Relaxed structures from a DFT study of Sb on Si's site at the 30° Shockley partial in Si (Fd-3m)

They can include metastable forms and reference structures, such as a clean host or a free molecule. Learned potentials proposed many of the starting structures, and made any amorphous part.

The defect in the dipole's cell (SbSi575, charge -1), relaxed in r2SCAN:
576
Lattice="20.5541 -18.8822 0.9265 19.5229 18.8822 -0.7957 0 0 15.3992" pbc="T T T"
Si 11.995 9.017 -0.314
Si 27.565 9.825 -0.269
Si 16.497 5.887 -0.154
Si 25.377 6.676 -0.187
Si 25.359 9.023 -0.191
Si 14.233 9.803 -0.202
Si 14.265 12.17 -0.179
Si 21.013 2.743 -0.057
Si 16.548 3.531 -0.089
Si 23.22 3.533 -0.085
Si 23.168 5.885 -0.136
Si 18.722 6.667 -0.129
Si 18.705 9.022 -0.141
Si 20.929 9.806 -0.139
Si 20.939 12.162 -0.107
Si 23.158 12.949 -0.134
Si 16.506 12.95 -0.115
Si 23.194 15.305 -0.065
Si 16.569 15.309 -0.04
Si 18.808 16.107 -0.015
Si 12.38 -0.411 0.145
Si 18.914 -0.397 0.08
Si 14.553 0.388 0.072
Si 21.117 0.39 0.055
Si 12.424 -2.777 0.27
Si 25.751 -2.736 0.252
Si 28.052 -6.701 0.408
Si 10.287 -6.032 0.435
Si 10.285 -3.724 0.438
Sb 30.339 -3.444 0.397
Si 30.325 -6.043 0.53
Si 8.048 -6.725 0.554
Si 5.877 -2.773 0.671
Si 5.951 -0.393 0.85
Si 32.799 -2.662 0.859
Si 3.787 0.41 0.941
Si 39.552 -0.406 1.068
Si 37.363 0.402 1.12
Si 4.064 2.764 1.165
Si 6.333 3.526 1.247
Si 32.849 -0.327 1.288
Si 6.376 5.89 1.325
Si 33.114 3.614 1.431
Si 33.132 5.953 1.477
Si 8.627 6.64 1.524
Si 30.906 2.874 1.644
Si 28.697 6.718 1.601
Si 28.686 9.056 1.627
Si 10.882 9.805 1.597
Si 9.186 -0.623 1.719
Si 10.949 2.693 1.681
Si 13.135 5.874 1.683
Si 26.499 5.902 1.725
Si 15.357 9.027 1.737
Si 24.251 9.802 1.744
Si 24.342 2.748 1.838
Si 13.174 3.513 1.764
Si 26.538 3.552 1.772
Si 19.839 5.881 1.803
Si 15.365 6.666 1.756
Si 22.055 6.665 1.791
Si 22.035 9.017 1.782
Si 17.589 9.807 1.781
Si 24.253 12.15 1.772
Si 17.609 12.166 1.814
Si 19.838 12.952 1.828
Si 28.812 -0.343 1.932
Si 24.47 0.396 1.93
Si 17.676 2.744 1.858
Si 19.893 3.527 1.859
Si 19.891 15.31 1.903
Si 22.115 16.108 1.883
Si 15.598 -0.4 2.044
Si 22.266 -0.398 1.97
Si 11.247 0.368 2.042
Si 17.803 0.392 2.003
Si 17.964 -16.11 2.095
Si 20.19 -15.316 2.08
Si 20.176 -3.533 2.115
Si 15.727 -2.753 2.133
Si 22.392 -2.749 2.119
Si 20.239 -12.959 2.153
Si 15.821 -12.153 2.204
Si 22.469 -12.177 2.171
Si 15.821 -9.804 2.231
Si 22.485 -9.817 2.201
Si 18.038 -9.023 2.195
Si 18.016 -6.67 2.184
Si 24.704 -6.68 2.228
Si 13.571 -5.903 2.245
Si 20.233 -5.888 2.174
Si 13.529 -3.551 2.196
Si 26.864 -3.535 2.224
Si 11.385 -9.061 2.347
Si 24.719 -9.043 2.251
Si 26.937 -5.895 2.312
Si 9.17 -2.882 2.329
Si 30.89 0.613 2.262
Si 29.198 -9.863 2.409
Si 11.375 -6.723 2.372
Si 29.044 -2.642 2.435
Si 31.467 -6.704 2.509
Si 6.941 -5.955 2.498
Si 6.961 -3.617 2.546
Si 33.711 -5.92 2.667
Si 7.255 0.364 2.699
Si 33.792 -3.557 2.786
Si 36.046 -2.771 2.831
Si 2.716 -0.405 2.86
Si 0.526 0.401 2.913
Si 36.296 -0.412 3.042
Si 34.139 0.407 3.145
Si 7.478 2.704 3.155
Si 34.203 2.783 3.312
Si 32.025 6.721 3.421
Si 9.749 3.43 3.54
Si 29.787 3.717 3.535
Si 9.753 5.819 3.481
Si 29.786 6.027 3.537
Si 11.998 9.009 3.548
Si 11.991 6.635 3.587
Si 27.579 9.811 3.58
Si 14.316 2.733 3.728
Si 27.641 2.787 3.702
Si 16.491 5.882 3.697
Si 23.177 5.884 3.712
Si 18.717 6.665 3.721
Si 25.387 6.679 3.66
Si 18.705 9.021 3.708
Si 25.365 9.027 3.658
Si 14.233 9.805 3.654
Si 20.928 9.807 3.71
Si 14.258 12.174 3.684
Si 20.945 12.164 3.741
Si 16.499 12.95 3.743
Si 23.166 12.952 3.713
Si 27.682 0.425 3.834
Si 21.022 2.743 3.791
Si 16.541 3.525 3.763
Si 23.229 3.532 3.763
Si 16.566 15.309 3.832
Si 23.215 15.309 3.78
Si 18.8 16.107 3.846
Si 18.954 -0.395 3.918
Si 25.516 -0.395 3.9
Si 21.157 0.392 3.894
Si 21.275 -16.113 3.998
Si 16.888 -15.304 4.045
Si 23.518 -15.32 4.023
Si 19.056 -2.748 4.03
Si 14.442 0.385 3.953
Si 23.575 -12.961 4.099
Si 16.918 -12.949 4.112
Si 19.138 -12.166 4.087
Si 19.145 -9.811 4.117
Si 21.369 -9.03 4.123
Si 21.349 -6.675 4.108
Si 16.903 -5.889 4.11
Si 23.575 -5.897 4.139
Si 16.849 -3.538 4.057
Si 23.512 -3.541 4.07
Si 12.416 -2.773 4.127
Si 25.727 -2.742 4.115
Si 12.228 -0.428 4.051
Si 25.819 -12.189 4.167
Si 12.507 -9.83 4.243
Si 25.843 -9.822 4.189
Si 14.712 -9.025 4.165
Si 14.693 -6.677 4.159
Si 28.085 -9.046 4.306
Si 28.089 -6.668 4.26
Si 10.244 -5.912 4.293
Si 10.226 -3.551 4.301
Si 30.354 -3.465 4.315
Si 8.045 -6.724 4.405
Si 30.327 -5.853 4.368
Si 5.918 -2.792 4.513
Si 6.131 -0.43 4.638
Si 32.636 -2.725 4.671
Si 3.923 0.393 4.746
Si 30.93 0.609 4.715
Si 32.986 -0.394 5.029
Si 39.495 -0.406 4.959
Si 37.304 0.401 5.026
Si 4.083 2.757 5.004
Si 6.347 3.519 5.08
Si 6.386 5.887 5.165
Si 33.128 3.62 5.255
Si 33.137 5.957 5.324
Si 30.929 2.865 5.365
Si 8.633 6.644 5.367
Si 10.876 9.834 5.438
Si 10.922 2.678 5.547
Si 13.127 5.86 5.539
Si 28.692 6.724 5.499
Si 28.686 9.061 5.501
Si 13.159 3.495 5.62
Si 26.53 3.559 5.626
Si 19.84 5.882 5.65
Si 26.492 5.909 5.584
Si 15.359 6.657 5.608
Si 22.057 6.665 5.636
Si 15.356 9.019 5.587
Si 22.035 9.017 5.63
Si 17.589 9.801 5.631
Si 24.249 9.801 5.592
Si 24.248 12.148 5.626
Si 28.973 -0.356 5.674
Si 17.68 2.745 5.704
Si 24.336 2.749 5.697
Si 19.895 3.529 5.705
Si 17.612 12.161 5.662
Si 19.841 12.951 5.675
Si 19.901 15.308 5.748
Si 22.126 16.108 5.725
Si 15.63 -0.402 5.849
Si 22.243 -0.399 5.849
Si 17.825 0.393 5.824
Si 24.438 0.397 5.823
Si 20.183 -15.315 5.937
Si 17.955 -16.111 5.956
Si 20.236 -12.957 6.006
Si 22.466 -12.171 6.024
Si 18.037 -9.022 6.047
Si 18.013 -6.67 6.038
Si 20.23 -5.888 6.027
Si 13.534 -3.554 6.044
Si 20.171 -3.535 5.969
Si 15.731 -2.754 5.974
Si 22.384 -2.75 5.975
Si 11.093 0.348 5.992
Si 15.824 -12.15 6.051
Si 15.821 -9.802 6.081
Si 22.487 -9.812 6.051
Si 24.722 -9.033 6.101
Si 24.714 -6.671 6.077
Si 13.575 -5.906 6.088
Si 26.912 -3.514 6.06
Si 29.147 -2.684 6.14
Si 11.385 -9.064 6.172
Si 11.378 -6.728 6.172
Si 26.948 -5.879 6.153
Si 29.202 -9.857 6.255
Si 31.445 -6.666 6.33
Si 9.143 -2.871 6.307
Si 6.935 -5.958 6.352
Si 6.944 -3.621 6.425
Si 33.689 -5.9 6.523
Si 33.734 -3.53 6.613
Si 35.997 -2.764 6.68
Si 2.778 -0.404 6.658
Si 0.586 0.401 6.724
Si 7.091 0.394 6.653
Si 36.154 -0.399 6.934
Si 9.142 -0.618 6.963
Si 33.947 0.425 7.044
Si 7.449 2.724 7.025
Si 34.157 2.788 7.164
Si 9.746 5.827 7.333
Si 32.025 6.722 7.27
Si 9.734 3.441 7.395
Si 29.843 3.548 7.368
Si 29.827 5.909 7.379
Si 11.985 6.645 7.433
Si 11.992 9.023 7.386
Si 27.564 9.827 7.43
Si 27.65 2.773 7.538
Si 16.498 5.885 7.546
Si 25.374 6.682 7.511
Si 25.358 9.028 7.508
Si 14.231 9.808 7.498
Si 14.257 12.176 7.521
Si 27.837 0.427 7.614
Si 14.33 2.73 7.574
Si 21.011 2.743 7.642
Si 16.548 3.53 7.612
Si 23.218 3.535 7.614
Si 23.167 5.886 7.563
Si 18.723 6.665 7.57
Si 18.707 9.021 7.558
Si 20.93 9.805 7.561
Si 20.94 12.161 7.593
Si 23.158 12.95 7.565
Si 16.5 12.951 7.585
Si 23.197 15.305 7.634
Si 25.627 -0.394 7.718
Si 16.56 15.311 7.661
Si 18.802 16.107 7.684
Si 21.289 -16.113 7.841
Si 12.38 -0.412 7.845
Si 18.911 -0.397 7.779
Si 14.553 0.386 7.772
Si 21.114 0.391 7.753
Si 16.86 -15.313 7.899
Si 23.53 -15.321 7.864
Si 23.582 -12.962 7.942
Si 19.13 -12.17 7.939
Si 16.837 -3.536 7.909
Si 23.528 -3.534 7.913
Si 19.043 -2.749 7.881
Si 25.754 -2.743 7.947
Si 16.907 -12.955 7.964
Si 25.825 -12.194 8.01
Si 19.145 -9.813 7.967
Si 25.846 -9.825 8.035
Si 14.705 -9.029 8.016
Si 21.37 -9.029 7.973
Si 14.682 -6.68 8.012
Si 21.354 -6.672 7.957
Si 16.893 -5.889 7.962
Si 23.581 -5.891 7.985
Si 12.424 -2.778 7.97
Si 12.491 -9.814 8.094
Si 28.087 -6.663 8.105
Si 10.287 -6.032 8.135
Si 10.284 -3.723 8.137
Si 30.327 -3.447 8.135
Si 28.085 -9.042 8.152
Si 30.321 -5.838 8.214
Si 8.047 -6.724 8.253
Si 5.879 -2.773 8.371
Si 32.596 -2.715 8.534
Si 5.952 -0.392 8.549
Si 3.788 0.411 8.641
Si 39.55 -0.406 8.768
Si 37.359 0.4 8.821
Si 4.065 2.765 8.864
Si 6.333 3.53 8.946
Si 32.819 -0.372 8.979
Si 6.378 5.894 9.023
Si 33.111 3.613 9.129
Si 33.131 5.952 9.176
Si 8.627 6.646 9.221
Si 30.901 2.88 9.339
Si 28.695 6.721 9.3
Si 28.686 9.059 9.327
Si 10.875 9.836 9.284
Si 9.186 -0.623 9.419
Si 10.949 2.692 9.38
Si 13.136 5.871 9.379
Si 26.495 5.91 9.421
Si 15.356 9.028 9.434
Si 24.25 9.803 9.444
Si 24.34 2.75 9.535
Si 13.174 3.511 9.462
Si 26.533 3.562 9.461
Si 19.839 5.881 9.503
Si 15.364 6.666 9.455
Si 22.055 6.666 9.491
Si 22.036 9.018 9.482
Si 17.589 9.806 9.479
Si 17.607 12.165 9.51
Si 24.252 12.15 9.472
Si 19.837 12.952 9.526
Si 28.821 -0.369 9.619
Si 24.466 0.397 9.622
Si 17.676 2.743 9.558
Si 19.892 3.528 9.559
Si 19.893 15.309 9.597
Si 22.116 16.108 9.581
Si 15.598 -0.401 9.745
Si 22.263 -0.396 9.667
Si 11.247 0.367 9.742
Si 17.802 0.392 9.703
Si 17.962 -16.113 9.795
Si 20.188 -15.316 9.779
Si 20.171 -3.534 9.811
Si 15.726 -2.753 9.834
Si 22.383 -2.748 9.81
Si 20.239 -12.959 9.852
Si 15.819 -12.153 9.904
Si 22.469 -12.176 9.87
Si 15.82 -9.804 9.93
Si 22.486 -9.817 9.899
Si 18.036 -9.023 9.894
Si 24.719 -9.04 9.948
Si 18.015 -6.671 9.883
Si 24.707 -6.678 9.925
Si 13.57 -5.903 9.945
Si 20.232 -5.888 9.873
Si 13.528 -3.551 9.896
Si 26.895 -3.529 9.908
Si 30.884 0.619 9.944
Si 11.384 -9.06 10.047
Si 26.937 -5.889 9.999
Si 9.17 -2.882 10.029
Si 29.117 -2.697 9.977
Si 29.2 -9.855 10.103
Si 11.374 -6.722 10.072
Si 31.448 -6.664 10.169
Si 6.941 -5.955 10.198
Si 6.962 -3.617 10.246
Si 33.696 -5.906 10.364
Si 33.743 -3.541 10.441
Si 7.255 0.365 10.399
Si 36.013 -2.772 10.519
Si 2.716 -0.406 10.558
Si 0.526 0.401 10.611
Si 36.286 -0.416 10.739
Si 34.121 0.388 10.828
Si 7.478 2.705 10.854
Si 34.196 2.77 11.004
Si 32.024 6.723 11.119
Si 9.749 3.43 11.238
Si 29.785 3.723 11.23
Si 9.753 5.82 11.177
Si 29.784 6.03 11.236
Si 11.997 9.013 11.227
Si 11.99 6.637 11.278
Si 14.231 9.81 11.349
Si 27.579 9.811 11.281
Si 14.316 2.733 11.428
Si 27.634 2.799 11.385
Si 16.491 5.882 11.395
Si 23.177 5.885 11.412
Si 18.717 6.665 11.421
Si 25.387 6.68 11.36
Si 18.705 9.021 11.406
Si 25.365 9.028 11.358
Si 20.928 9.807 11.41
Si 14.254 12.18 11.373
Si 20.944 12.164 11.44
Si 16.498 12.951 11.439
Si 23.166 12.952 11.413
Si 27.667 0.442 11.491
Si 21.021 2.744 11.491
Si 16.541 3.525 11.463
Si 23.228 3.533 11.461
Si 16.565 15.311 11.508
Si 23.215 15.309 11.479
Si 18.799 16.108 11.535
Si 18.954 -0.395 11.618
Si 25.51 -0.393 11.593
Si 21.157 0.393 11.593
Si 21.275 -16.113 11.696
Si 16.881 -15.31 11.742
Si 23.517 -15.32 11.722
Si 19.057 -2.748 11.73
Si 14.441 0.385 11.653
Si 16.915 -12.953 11.81
Si 23.575 -12.961 11.798
Si 19.135 -12.169 11.786
Si 19.143 -9.812 11.816
Si 21.368 -9.031 11.821
Si 21.349 -6.675 11.807
Si 16.904 -5.89 11.81
Si 23.575 -5.897 11.834
Si 16.85 -3.538 11.757
Si 23.504 -3.54 11.755
Si 12.417 -2.773 11.827
Si 25.717 -2.742 11.779
Si 12.228 -0.428 11.751
Si 25.818 -12.189 11.865
Si 12.507 -9.829 11.942
Si 25.842 -9.822 11.887
Si 14.712 -9.025 11.865
Si 14.693 -6.676 11.858
Si 28.087 -6.667 11.948
Si 30.351 -3.46 11.937
Si 28.084 -9.045 12.001
Si 10.243 -5.912 11.993
Si 10.225 -3.55 12.002
Si 8.045 -6.724 12.105
Si 30.324 -5.848 12.056
Si 5.917 -2.792 12.213
Si 6.13 -0.43 12.337
Si 32.628 -2.724 12.363
Si 3.923 0.392 12.445
Si 30.93 0.621 12.395
Si 32.978 -0.394 12.726
Si 39.494 -0.406 12.655
Si 37.302 0.401 12.718
Si 4.082 2.755 12.703
Si 6.346 3.517 12.779
Si 33.128 3.621 12.948
Si 6.384 5.884 12.863
Si 33.137 5.958 13.021
Si 30.927 2.87 13.062
Si 8.631 6.64 13.065
Si 10.88 9.812 13.126
Si 10.922 2.679 13.246
Si 13.126 5.863 13.234
Si 28.693 6.722 13.2
Si 28.686 9.059 13.201
Si 28.945 -0.289 13.341
Si 13.158 3.498 13.318
Si 26.531 3.557 13.322
Si 19.841 5.882 13.35
Si 26.493 5.907 13.283
Si 15.358 6.658 13.306
Si 22.057 6.665 13.337
Si 15.355 9.021 13.282
Si 22.035 9.017 13.33
Si 17.588 9.802 13.329
Si 24.249 9.799 13.293
Si 24.248 12.147 13.326
Si 17.681 2.745 13.403
Si 24.336 2.751 13.395
Si 19.896 3.529 13.406
Si 17.612 12.162 13.357
Si 19.841 12.951 13.373
Si 19.897 15.309 13.443
Si 22.124 16.108 13.423
Si 15.631 -0.401 13.549
Si 22.243 -0.398 13.547
Si 17.826 0.393 13.524
Si 24.437 0.399 13.518
Si 20.182 -15.315 13.635
Si 29.022 -2.613 13.632
Si 17.954 -16.111 13.652
Si 20.234 -12.958 13.705
Si 22.464 -12.173 13.722
Si 15.825 -12.15 13.749
Si 22.484 -9.814 13.749
Si 18.038 -9.022 13.746
Si 18.014 -6.67 13.737
Si 20.232 -5.888 13.726
Si 13.535 -3.554 13.744
Si 20.175 -3.534 13.668
Si 26.849 -3.525 13.736
Si 15.732 -2.753 13.675
Si 22.39 -2.749 13.67
Si 11.092 0.349 13.691
Si 15.822 -9.802 13.78
Si 24.718 -9.037 13.799
Si 24.709 -6.674 13.775
Si 13.576 -5.906 13.788
Si 26.945 -5.889 13.843
Si 29.199 -9.862 13.949
Si 11.386 -9.065 13.872
Si 11.378 -6.728 13.872
Si 31.46 -6.695 13.997
Si 9.143 -2.871 14.007
Si 6.935 -5.959 14.052
Si 6.943 -3.622 14.125
Si 33.696 -5.904 14.224
Si 33.773 -3.532 14.281
Si 36.026 -2.763 14.367
Si 2.777 -0.405 14.356
Si 0.584 0.4 14.421
Si 7.09 0.394 14.352
Si 36.16 -0.396 14.63
Si 9.142 -0.618 14.663
Si 33.955 0.438 14.73
Si 7.448 2.723 14.724
Si 34.159 2.798 14.86
Si 9.745 5.827 15.033
Si 32.027 6.72 14.969
Si 9.733 3.44 15.095
Si 29.846 3.543 15.07
Si 29.828 5.906 15.08
Si 11.986 6.641 15.133
Si 27.649 2.777 15.239
Si 27.827 0.432 15.315
Si 14.33 2.733 15.274
Si 25.62 -0.39 15.417
Si 21.287 -16.114 15.54
Si 16.864 -15.31 15.596
Si 23.527 -15.325 15.563
Si 23.577 -12.967 15.641
Si 19.132 -12.169 15.638
Si 16.841 -3.536 15.609
Si 23.527 -3.535 15.614
Si 19.049 -2.749 15.582
Si 16.909 -12.953 15.663
Si 25.82 -12.205 15.71
Si 19.145 -9.812 15.667
Si 25.834 -9.839 15.735
Si 14.706 -9.03 15.716
Si 21.37 -9.029 15.672
Si 14.683 -6.68 15.711
Si 21.355 -6.672 15.657
Si 16.894 -5.889 15.661
Si 23.583 -5.892 15.686
Si 12.492 -9.815 15.793
Si 28.074 -9.072 15.851
